Relaxed surfaces of PtCu6O8 (Immm)

Miller indices refer to the conventional cell with roughly a = 5.7 Å, b = 5.9 Å, c = 10.3 Å. A slab's termination, or an adsorbate's site, needn't be the most stable one. Unless it was free, the lattice is the bulk crystal's, which may come from another functional.

A (010) slab (36 Cu, 48 O and 6 Pt atoms, net moment 2.9 μB), relaxed in r2SCAN with the first 36 atoms held:
90
Lattice="10.2141 0 0 0 11.3331 0 0 0 23.2401" pbc="T T F"
Cu 0 0 10.117
Cu 5.107 0 10.117
Pt 5.107 2.833 10.117
Cu 0 5.667 10.117
Cu 5.107 5.667 10.117
Pt 5.107 8.5 10.117
O 3.773 0 11.443
O 6.441 0 11.443
O 3.773 5.667 11.443
O 6.441 5.667 11.443
O 1.274 0 11.578
O 8.94 0 11.578
Cu 2.554 1.417 11.62
Cu 7.661 1.417 11.62
Cu 2.554 4.25 11.62
Cu 7.661 4.25 11.62
O 1.274 5.667 11.578
O 8.94 5.667 11.578
Cu 2.554 7.083 11.62
Cu 7.661 7.083 11.62
Cu 2.554 9.916 11.62
Cu 7.661 9.916 11.62
O 3.833 2.833 11.662
O 6.381 2.833 11.662
O 3.833 8.5 11.662
O 6.381 8.5 11.662
O 1.334 2.833 11.797
O 8.88 2.833 11.797
O 1.334 8.5 11.797
O 8.88 8.5 11.797
Pt 0 0 13.123
Cu 0 2.833 13.123
Cu 5.107 2.833 13.123
Pt 0 5.667 13.123
Cu 0 8.5 13.123
Cu 5.107 8.5 13.123
O 1.515 8.632 7.824
O 8.699 8.632 7.824
Cu 5.107 4.214 7.887
Cu 5.107 7.026 7.909
Pt 0 9.803 8.032
O 3.795 5.598 8.433
O 6.42 5.598 8.433
Cu 2.392 7.066 8.525
Cu 7.822 7.066 8.525
Cu 2.732 9.898 8.485
Cu 7.482 9.898 8.485
O 3.787 2.874 8.565
O 6.427 2.874 8.565
O 3.842 8.384 8.558
O 6.372 8.384 8.558
Cu 2.565 1.398 8.65
Cu 7.649 1.398 8.65
O 1.383 2.769 8.675
O 8.831 2.769 8.675
Cu 2.457 4.211 8.658
Cu 7.757 4.211 8.658
O 1.34 11.233 8.72
O 8.874 11.233 8.72
O 3.833 0.028 8.755
O 6.381 0.028 8.755
O 1.283 5.611 8.775
O 8.931 5.611 8.775
O 1.331 2.834 14.407
O 8.883 2.834 14.407
O 3.765 2.834 14.536
O 6.449 2.834 14.536
O 1.248 8.5 14.488
O 8.966 8.5 14.488
O 1.258 0.052 14.579
O 8.956 0.052 14.579
Cu 2.5 1.434 14.649
Cu 7.714 1.434 14.649
Cu 2.501 4.233 14.648
Cu 7.713 4.233 14.648
O 1.259 5.614 14.58
O 8.955 5.614 14.58
Cu 2.279 7.073 15.014
Cu 7.935 7.073 15.014
Cu 2.279 9.927 15.014
Cu 7.935 9.927 15.014
Cu 5.107 5.93 15.271
Cu 5.107 11.07 15.274
O 3.394 0.011 15.448
O 6.82 0.011 15.448
O 3.394 5.657 15.448
O 6.82 5.657 15.448
Pt 5.107 8.5 15.496
O 3.217 8.501 15.755
O 6.997 8.501 15.755

A (010) slab (36 Cu, 48 O and 6 Pt atoms, net moment 2.5 μB), relaxed in r2SCAN with the first 53 atoms held:
90
Lattice="10.2141 0 0 0 11.3331 0 0 0 23.2401" pbc="T T F"
Cu 5.107 4.214 6.637
O 1.515 8.632 6.574
O 8.699 8.632 6.574
Cu 5.107 7.026 6.659
Pt 0 9.803 6.782
O 3.795 5.598 7.183
O 6.42 5.598 7.183
Cu 2.732 9.898 7.235
Cu 7.482 9.898 7.235
O 3.787 2.874 7.315
O 6.427 2.874 7.315
Cu 2.392 7.066 7.275
Cu 7.822 7.066 7.275
O 3.842 8.384 7.308
O 6.372 8.384 7.308
Cu 2.565 1.398 7.4
Cu 7.649 1.398 7.4
O 1.383 2.769 7.425
O 8.831 2.769 7.425
Cu 2.457 4.211 7.408
Cu 7.757 4.211 7.408
O 3.833 0.028 7.505
O 6.381 0.028 7.505
O 1.283 5.611 7.525
O 8.931 5.611 7.525
O 1.34 11.233 7.47
O 8.874 11.233 7.47
Cu 0 0 8.867
Cu 5.107 0 8.867
Pt 5.107 2.833 8.867
Cu 0 5.667 8.867
Cu 5.107 5.667 8.867
Pt 5.107 8.5 8.867
O 3.773 0 10.193
O 6.441 0 10.193
O 3.773 5.667 10.193
O 6.441 5.667 10.193
O 1.274 0 10.328
O 8.94 0 10.328
O 1.274 5.667 10.328
O 8.94 5.667 10.328
Cu 2.554 1.417 10.37
Cu 7.661 1.417 10.37
O 3.833 2.833 10.412
O 6.381 2.833 10.412
Cu 2.554 4.25 10.37
Cu 7.661 4.25 10.37
Cu 2.554 7.083 10.37
Cu 7.661 7.083 10.37
O 3.833 8.5 10.412
O 6.381 8.5 10.412
Cu 2.554 9.916 10.37
Cu 7.661 9.916 10.37
O 1.334 2.833 10.472
O 8.88 2.833 10.472
O 1.345 8.501 10.468
O 8.869 8.501 10.468
Cu 0 2.836 11.772
Cu 0 8.502 11.788
Pt 0 0.019 11.855
Pt 0 5.651 11.856
Cu 5.107 8.485 11.892
Cu 5.107 2.838 12.017
O 1.339 2.836 13.074
O 8.875 2.836 13.074
O 1.277 8.502 13.149
O 8.937 8.502 13.149
O 1.263 0.058 13.306
O 8.951 0.058 13.306
O 1.263 5.613 13.308
O 8.951 5.613 13.308
Cu 2.495 1.437 13.405
Cu 7.719 1.437 13.405
O 3.754 2.837 13.377
O 6.46 2.837 13.377
Cu 2.496 4.236 13.405
Cu 7.719 4.236 13.405
Cu 2.283 7.076 13.742
Cu 7.931 7.076 13.742
Cu 2.282 9.929 13.741
Cu 7.932 9.929 13.741
Cu 5.107 5.92 14.048
Cu 5.107 11.085 14.051
O 3.387 0.015 14.218
O 6.827 0.015 14.218
O 3.387 5.656 14.218
O 6.827 5.656 14.218
Pt 5.107 8.502 14.256
O 3.21 8.502 14.495
O 7.004 8.502 14.495

A (010) slab with H2O added as an adsorbate (36 Cu, 2 H, 49 O and 6 Pt atoms, net moment 3 μB), relaxed in r2SCAN with the first 53 atoms held:
93
Lattice="10.2141 0 0 0 11.3331 0 0 0 23.2401" pbc="T T F"
O 3.217 8.501 6.235
O 6.997 8.501 6.235
O 3.394 0.011 6.542
O 6.82 0.011 6.542
O 3.394 5.657 6.542
O 6.82 5.657 6.542
Pt 5.107 8.5 6.495
Cu 5.107 5.93 6.719
Cu 5.107 11.07 6.716
Cu 2.279 7.073 6.976
Cu 7.935 7.073 6.976
Cu 2.279 9.927 6.976
Cu 7.935 9.927 6.976
Cu 2.5 1.434 7.341
Cu 7.714 1.434 7.341
Cu 2.501 4.233 7.342
Cu 7.713 4.233 7.342
O 1.258 0.052 7.411
O 8.956 0.052 7.411
O 1.259 5.614 7.41
O 8.955 5.614 7.41
O 3.765 2.834 7.454
O 6.449 2.834 7.454
O 1.248 8.5 7.502
O 8.966 8.5 7.502
O 1.331 2.834 7.584
O 8.883 2.834 7.584
Pt 0 0 8.867
Cu 0 2.833 8.867
Cu 5.107 2.833 8.867
Pt 0 5.667 8.867
Cu 0 8.5 8.867
Cu 5.107 8.5 8.867
O 1.334 2.833 10.193
O 8.88 2.833 10.193
O 1.334 8.5 10.193
O 8.88 8.5 10.193
O 3.833 2.833 10.328
O 6.381 2.833 10.328
O 3.833 8.5 10.328
O 6.381 8.5 10.328
O 1.274 0 10.412
O 8.94 0 10.412
Cu 2.554 1.417 10.37
Cu 7.661 1.417 10.37
Cu 2.554 4.25 10.37
Cu 7.661 4.25 10.37
O 1.274 5.667 10.412
O 8.94 5.667 10.412
Cu 2.554 7.083 10.37
Cu 7.661 7.083 10.37
Cu 2.554 9.916 10.37
Cu 7.661 9.916 10.37
O 3.732 5.659 10.543
O 6.479 5.66 10.502
O 3.774 11.326 10.545
O 6.439 11.327 10.536
Cu 5.124 5.55 11.802
Cu 0.008 0.096 11.855
Pt 5.101 2.785 11.885
Cu 10.199 5.501 11.928
Pt 5.106 8.417 11.871
Cu 5.111 11.303 11.872
O 1.35 11.156 13.222
O 8.882 11.186 13.216
O 3.851 11.276 13.248
O 6.39 11.283 13.234
Cu 2.567 1.285 13.301
Cu 7.66 1.301 13.303
O 1.369 2.631 13.31
Cu 2.451 4.077 13.278
Cu 7.687 4.108 13.334
O 1.268 5.472 13.25
O 8.908 5.471 13.261
O 3.76 2.73 13.36
O 6.437 2.711 13.379
O 8.806 2.686 13.376
O 3.765 5.484 13.408
O 6.432 5.548 13.382
Cu 2.376 6.957 13.437
Cu 7.82 6.961 13.405
O 3.853 8.246 13.439
O 6.39 8.287 13.401
Cu 2.751 9.789 13.486
Cu 7.497 9.806 13.466
Pt 0.004 9.73 13.885
Cu 5.144 6.893 14.04
O 1.498 8.531 14.104
O 8.72 8.53 14.085
Cu 4.695 4.449 14.631
H 5.926 2.682 15.003
O 5.536 3.169 15.782
H 4.907 2.561 16.186

A (010) slab with H2O added as an adsorbate (36 Cu, 2 H, 49 O and 6 Pt atoms, net moment 3.8 μB), relaxed in r2SCAN with the first 53 atoms held:
93
Lattice="10.2141 0 0 0 11.3331 0 0 0 23.2401" pbc="T T F"
Cu 5.107 4.214 6.637
O 1.515 8.632 6.574
O 8.699 8.632 6.574
Cu 5.107 7.026 6.659
Pt 0 9.803 6.782
O 3.795 5.598 7.183
O 6.42 5.598 7.183
Cu 2.732 9.898 7.235
Cu 7.482 9.898 7.235
O 3.787 2.874 7.315
O 6.427 2.874 7.315
Cu 2.392 7.066 7.275
Cu 7.822 7.066 7.275
O 3.842 8.384 7.308
O 6.372 8.384 7.308
Cu 2.565 1.398 7.4
Cu 7.649 1.398 7.4
O 1.383 2.769 7.425
O 8.831 2.769 7.425
Cu 2.457 4.211 7.408
Cu 7.757 4.211 7.408
O 3.833 0.028 7.505
O 6.381 0.028 7.505
O 1.283 5.611 7.525
O 8.931 5.611 7.525
O 1.34 11.233 7.47
O 8.874 11.233 7.47
Cu 0 0 8.867
Cu 5.107 0 8.867
Pt 5.107 2.833 8.867
Cu 0 5.667 8.867
Cu 5.107 5.667 8.867
Pt 5.107 8.5 8.867
O 3.773 0 10.193
O 6.441 0 10.193
O 3.773 5.667 10.193
O 6.441 5.667 10.193
O 1.274 0 10.328
O 8.94 0 10.328
O 1.274 5.667 10.328
O 8.94 5.667 10.328
Cu 2.554 1.417 10.37
Cu 7.661 1.417 10.37
O 3.833 2.833 10.412
O 6.381 2.833 10.412
Cu 2.554 4.25 10.37
Cu 7.661 4.25 10.37
Cu 2.554 7.083 10.37
Cu 7.661 7.083 10.37
O 3.833 8.5 10.412
O 6.381 8.5 10.412
Cu 2.554 9.916 10.37
Cu 7.661 9.916 10.37
O 1.335 2.834 10.474
O 8.88 2.833 10.473
O 1.339 8.501 10.476
O 8.879 8.5 10.455
Cu 0.002 2.834 11.774
Cu 10.205 8.505 11.782
Pt 0.001 0.022 11.853
Pt 10.208 5.654 11.851
Cu 5.112 8.474 11.897
Cu 5.116 2.837 12.015
O 1.333 2.846 13.079
O 8.884 2.828 13.076
O 8.922 8.494 13.126
O 1.231 8.526 13.167
O 8.951 0.047 13.303
O 1.273 0.069 13.294
O 1.246 5.633 13.305
O 8.935 5.614 13.291
Cu 7.729 1.425 13.406
Cu 2.499 1.452 13.423
O 6.466 2.817 13.394
O 3.769 2.87 13.412
Cu 7.722 4.23 13.422
Cu 2.475 4.261 13.419
Cu 2.25 7.103 13.727
Cu 2.281 9.934 13.729
Cu 7.927 9.916 13.737
Cu 7.937 7.071 13.752
Cu 5.111 11.094 14.048
O 3.392 0.009 14.219
O 6.832 0.005 14.228
O 3.336 5.714 14.233
O 6.87 5.668 14.305
Pt 5.107 8.462 14.267
Cu 5.1 5.838 14.413
O 3.21 8.496 14.473
O 7 8.482 14.504
H 4.567 3.447 14.78
O 5.002 4.046 15.448
H 5.906 3.709 15.482

A (010) slab with NH3 added as an adsorbate (36 Cu, 3 H, 1 N, 48 O and 6 Pt atoms, net moment 2.9 μB), relaxed in r2SCAN with the first 53 atoms held:
94
Lattice="10.2141 0 0 0 11.3331 0 0 0 23.2401" pbc="T T F"
O 3.217 8.501 6.235
O 6.997 8.501 6.235
O 3.394 0.011 6.542
O 6.82 0.011 6.542
O 3.394 5.657 6.542
O 6.82 5.657 6.542
Pt 5.107 8.5 6.495
Cu 5.107 5.93 6.719
Cu 5.107 11.07 6.716
Cu 2.279 7.073 6.976
Cu 7.935 7.073 6.976
Cu 2.279 9.927 6.976
Cu 7.935 9.927 6.976
Cu 2.5 1.434 7.341
Cu 7.714 1.434 7.341
Cu 2.501 4.233 7.342
Cu 7.713 4.233 7.342
O 1.258 0.052 7.411
O 8.956 0.052 7.411
O 1.259 5.614 7.41
O 8.955 5.614 7.41
O 3.765 2.834 7.454
O 6.449 2.834 7.454
O 1.248 8.5 7.502
O 8.966 8.5 7.502
O 1.331 2.834 7.584
O 8.883 2.834 7.584
Pt 0 0 8.867
Cu 0 2.833 8.867
Cu 5.107 2.833 8.867
Pt 0 5.667 8.867
Cu 0 8.5 8.867
Cu 5.107 8.5 8.867
O 1.334 2.833 10.193
O 8.88 2.833 10.193
O 1.334 8.5 10.193
O 8.88 8.5 10.193
O 3.833 2.833 10.328
O 6.381 2.833 10.328
O 3.833 8.5 10.328
O 6.381 8.5 10.328
O 1.274 0 10.412
O 8.94 0 10.412
Cu 2.554 1.417 10.37
Cu 7.661 1.417 10.37
Cu 2.554 4.25 10.37
Cu 7.661 4.25 10.37
O 1.274 5.667 10.412
O 8.94 5.667 10.412
Cu 2.554 7.083 10.37
Cu 7.661 7.083 10.37
Cu 2.554 9.916 10.37
Cu 7.661 9.916 10.37
O 3.734 5.673 10.535
O 6.479 5.674 10.532
O 3.782 11.329 10.48
O 6.442 11.33 10.53
Cu 5.11 5.682 11.836
Cu 5.087 11.324 11.837
Cu 10.207 0.092 11.875
Pt 5.105 2.812 11.868
Cu 10.209 5.565 11.944
Pt 5.088 8.427 11.87
O 3.76 11.305 13.139
O 8.828 11.174 13.228
O 6.326 11.319 13.236
Cu 7.609 1.338 13.347
Cu 2.536 1.397 13.335
Cu 7.744 4.134 13.295
Cu 2.479 4.192 13.297
O 8.912 5.54 13.278
O 1.291 5.574 13.278
O 3.765 8.419 13.325
O 1.268 11.207 13.326
O 8.81 2.691 13.365
O 1.378 2.796 13.367
O 6.412 2.829 13.415
O 3.801 2.879 13.425
O 6.455 5.504 13.388
O 3.772 5.56 13.395
Cu 2.453 7.014 13.398
Cu 2.631 9.877 13.374
Cu 7.723 6.964 13.501
O 6.311 8.31 13.457
Cu 7.432 9.836 13.471
Pt 10.154 9.721 13.902
Cu 5.102 4.297 14.029
O 8.64 8.54 14.125
O 1.5 8.582 14.119
Cu 5.13 7.926 14.848
H 3.016 8.023 16.007
N 3.909 7.614 16.295
H 3.741 6.624 16.446
H 4.161 8.02 17.189

A (010) slab with NH3 added as an adsorbate (36 Cu, 3 H, 1 N, 48 O and 6 Pt atoms, net moment 3.8 μB), relaxed in r2SCAN with the first 53 atoms held:
94
Lattice="10.2141 0 0 0 11.3331 0 0 0 23.2401" pbc="T T F"
Cu 5.107 4.214 6.637
O 1.515 8.632 6.574
O 8.699 8.632 6.574
Cu 5.107 7.026 6.659
Pt 0 9.803 6.782
O 3.795 5.598 7.183
O 6.42 5.598 7.183
Cu 2.732 9.898 7.235
Cu 7.482 9.898 7.235
O 3.787 2.874 7.315
O 6.427 2.874 7.315
Cu 2.392 7.066 7.275
Cu 7.822 7.066 7.275
O 3.842 8.384 7.308
O 6.372 8.384 7.308
Cu 2.565 1.398 7.4
Cu 7.649 1.398 7.4
O 1.383 2.769 7.425
O 8.831 2.769 7.425
Cu 2.457 4.211 7.408
Cu 7.757 4.211 7.408
O 3.833 0.028 7.505
O 6.381 0.028 7.505
O 1.283 5.611 7.525
O 8.931 5.611 7.525
O 1.34 11.233 7.47
O 8.874 11.233 7.47
Cu 0 0 8.867
Cu 5.107 0 8.867
Pt 5.107 2.833 8.867
Cu 0 5.667 8.867
Cu 5.107 5.667 8.867
Pt 5.107 8.5 8.867
O 3.773 0 10.193
O 6.441 0 10.193
O 3.773 5.667 10.193
O 6.441 5.667 10.193
O 1.274 0 10.328
O 8.94 0 10.328
O 1.274 5.667 10.328
O 8.94 5.667 10.328
Cu 2.554 1.417 10.37
Cu 7.661 1.417 10.37
O 3.833 2.833 10.412
O 6.381 2.833 10.412
Cu 2.554 4.25 10.37
Cu 7.661 4.25 10.37
Cu 2.554 7.083 10.37
Cu 7.661 7.083 10.37
O 3.833 8.5 10.412
O 6.381 8.5 10.412
Cu 2.554 9.916 10.37
Cu 7.661 9.916 10.37
O 1.334 2.834 10.474
O 8.88 2.834 10.471
O 1.337 8.501 10.469
O 8.882 8.5 10.451
Cu 10.213 2.829 11.773
Cu 10.208 8.502 11.778
Pt 10.212 0.019 11.853
Pt 10.211 5.644 11.851
Cu 5.109 8.478 11.899
Cu 5.111 2.826 12.009
O 1.331 2.823 13.078
O 8.875 2.824 13.073
O 8.923 8.499 13.115
O 1.244 8.503 13.153
O 1.264 0.052 13.301
O 8.941 0.051 13.297
O 1.264 5.608 13.297
O 8.94 5.606 13.294
Cu 2.494 1.427 13.406
Cu 7.715 1.428 13.406
O 3.767 2.826 13.392
O 6.448 2.824 13.397
Cu 2.488 4.229 13.418
Cu 7.718 4.226 13.424
Cu 2.257 7.079 13.735
Cu 7.944 7.073 13.742
Cu 2.28 9.915 13.729
Cu 7.922 9.917 13.732
Cu 5.107 11.09 14.038
O 6.826 0.005 14.232
O 3.386 11.33 14.218
O 3.338 5.685 14.271
O 6.876 5.674 14.297
Pt 5.106 8.448 14.271
Cu 5.106 5.816 14.472
O 3.209 8.48 14.488
O 7 8.479 14.502
H 4.837 3.387 14.931
N 5.064 4.135 15.597
H 5.963 3.948 16.022
H 4.345 4.192 16.307

A (010) slab (36 Cu, 48 O and 6 Pt atoms, net moment 3 μB), relaxed in r2SCAN with the first 53 atoms held:
90
Lattice="10.2141 0 0 0 11.3331 0 0 0 23.2401" pbc="T T F"
O 3.217 8.501 6.235
O 6.997 8.501 6.235
O 3.394 0.011 6.542
O 6.82 0.011 6.542
O 3.394 5.657 6.542
O 6.82 5.657 6.542
Pt 5.107 8.5 6.495
Cu 5.107 5.93 6.719
Cu 5.107 11.07 6.716
Cu 2.279 7.073 6.976
Cu 7.935 7.073 6.976
Cu 2.279 9.927 6.976
Cu 7.935 9.927 6.976
Cu 2.5 1.434 7.341
Cu 7.714 1.434 7.341
Cu 2.501 4.233 7.342
Cu 7.713 4.233 7.342
O 1.258 0.052 7.411
O 8.956 0.052 7.411
O 1.259 5.614 7.41
O 8.955 5.614 7.41
O 3.765 2.834 7.454
O 6.449 2.834 7.454
O 1.248 8.5 7.502
O 8.966 8.5 7.502
O 1.331 2.834 7.584
O 8.883 2.834 7.584
Pt 0 0 8.867
Cu 0 2.833 8.867
Cu 5.107 2.833 8.867
Pt 0 5.667 8.867
Cu 0 8.5 8.867
Cu 5.107 8.5 8.867
O 1.334 2.833 10.193
O 8.88 2.833 10.193
O 1.334 8.5 10.193
O 8.88 8.5 10.193
O 3.833 2.833 10.328
O 6.381 2.833 10.328
O 3.833 8.5 10.328
O 6.381 8.5 10.328
O 1.274 0 10.412
O 8.94 0 10.412
Cu 2.554 1.417 10.37
Cu 7.661 1.417 10.37
Cu 2.554 4.25 10.37
Cu 7.661 4.25 10.37
O 1.274 5.667 10.412
O 8.94 5.667 10.412
Cu 2.554 7.083 10.37
Cu 7.661 7.083 10.37
Cu 2.554 9.916 10.37
Cu 7.661 9.916 10.37
O 3.775 11.326 10.534
O 6.439 11.326 10.536
O 3.725 5.664 10.563
O 6.49 5.664 10.564
Cu 5.106 5.6 11.819
Cu 0 0.116 11.866
Pt 5.107 2.799 11.87
Cu 0 5.531 11.93
Pt 5.107 8.431 11.874
Cu 5.106 11.315 11.871
O 1.337 11.203 13.243
O 8.873 11.202 13.239
O 3.837 11.305 13.234
O 6.372 11.307 13.239
Cu 2.573 1.335 13.343
Cu 7.638 1.334 13.345
O 1.385 2.698 13.321
O 8.828 2.695 13.326
O 1.281 5.521 13.265
O 8.933 5.52 13.265
O 3.792 2.802 13.425
O 6.422 2.802 13.425
Cu 2.464 4.137 13.352
Cu 7.751 4.135 13.354
O 3.837 8.301 13.428
O 6.373 8.298 13.429
Cu 2.384 6.993 13.462
Cu 7.829 6.992 13.462
Cu 2.733 9.836 13.479
Cu 7.475 9.837 13.48
O 3.792 5.527 13.557
O 6.424 5.526 13.556
Pt 10.212 9.765 13.904
Cu 5.107 4.154 14.106
Cu 5.105 6.944 14.058
O 1.499 8.578 14.117
O 8.709 8.579 14.114
